Relaxed structures: PtSe2 on GeSe

In the stack, the two sheets are strained by up to about 3% to share a cell.

The stack (Ge22Pt16Se54), relaxed in r2SCAN+rVV10:
92
Lattice="9.8367 0 0 2.8937 19.2828 0 0 0 22.4423" pbc="T T F"
Ge 4.489 4.269 6.936
Ge 3.065 0.764 7.008
Ge 8.699 2.51 6.988
Ge 10.109 6.027 6.957
Ge 5.903 7.777 7.006
Ge 1.695 9.535 7.004
Ge 7.318 11.294 6.988
Ge 3.109 13.047 6.996
Ge 8.736 14.789 6.997
Ge 4.525 16.544 6.986
Ge 10.153 18.296 6.993
Se 5.376 1.862 7.128
Se 1.167 3.625 7.136
Se 6.798 5.376 7.139
Se 2.583 7.13 7.112
Se 8.207 8.887 7.114
Se 9.634 12.387 7.138
Se 5.423 14.138 7.059
Se 11.044 15.891 7.056
Se 6.837 17.64 7.131
Se 9.578 0.102 7.152
Se 4.001 10.642 7.155
Se 4.017 4.481 9.393
Se 9.605 6.261 9.421
Se 2.569 0.99 9.49
Se 8.23 2.728 9.453
Se 5.392 8.004 9.485
Se 11.047 9.734 9.48
Se 6.85 11.505 9.46
Se 2.63 13.281 9.476
Ge 5.938 13.914 9.54
Se 8.265 15.005 9.478
Ge 11.537 15.68 9.549
Se 4.038 16.737 9.462
Se 9.652 18.511 9.475
Ge 5.894 1.653 9.605
Ge 1.689 3.405 9.611
Ge 7.306 5.134 9.614
Ge 3.082 6.878 9.587
Ge 8.709 8.66 9.596
Ge 4.524 10.417 9.636
Ge 10.162 12.149 9.613
Ge 7.345 17.406 9.621
Ge 3.154 19.156 9.628
Se 4.539 0.968 12.786
Se 1.019 2.174 12.791
Se 7.343 3.395 12.8
Se 3.844 4.601 12.813
Se 10.191 5.791 12.805
Se 6.671 6.994 12.79
Se 3.161 8.204 12.8
Se 9.494 9.406 12.792
Se 5.974 10.604 12.787
Se 2.467 11.806 12.785
Se 8.798 13.027 12.777
Se 5.295 14.237 12.792
Se 11.638 15.435 12.794
Se 8.113 16.651 12.793
Se 4.613 17.86 12.807
Se 10.956 19.06 12.792
Pt 0.31 0.171 14.131
Pt 6.638 1.374 14.111
Pt 3.128 2.58 14.11
Pt 9.458 3.786 14.116
Pt 5.95 4.994 14.128
Pt 2.445 6.198 14.136
Pt 8.773 7.398 14.114
Pt 5.265 8.604 14.116
Pt 1.755 9.811 14.12
Pt 8.083 11.015 14.101
Pt 4.575 12.218 14.104
Pt 10.905 13.421 14.104
Pt 7.398 14.633 14.111
Pt 3.896 15.843 14.122
Pt 10.224 17.047 14.106
Pt 6.715 18.251 14.124
Se 2.421 0.575 15.444
Se 8.734 1.777 15.441
Se 5.226 2.974 15.436
Se 1.722 4.18 15.438
Se 8.057 5.393 15.439
Se 10.869 7.805 15.449
Se 7.368 9.008 15.431
Se 3.859 10.214 15.437
Se 10.179 11.417 15.43
Se 6.681 12.619 15.423
Se 3.172 13.824 15.427
Se 9.502 15.034 15.425
Se 5.995 16.239 15.447
Se 12.317 17.441 15.446
Se 8.826 18.645 15.432
Se 4.552 6.603 15.453
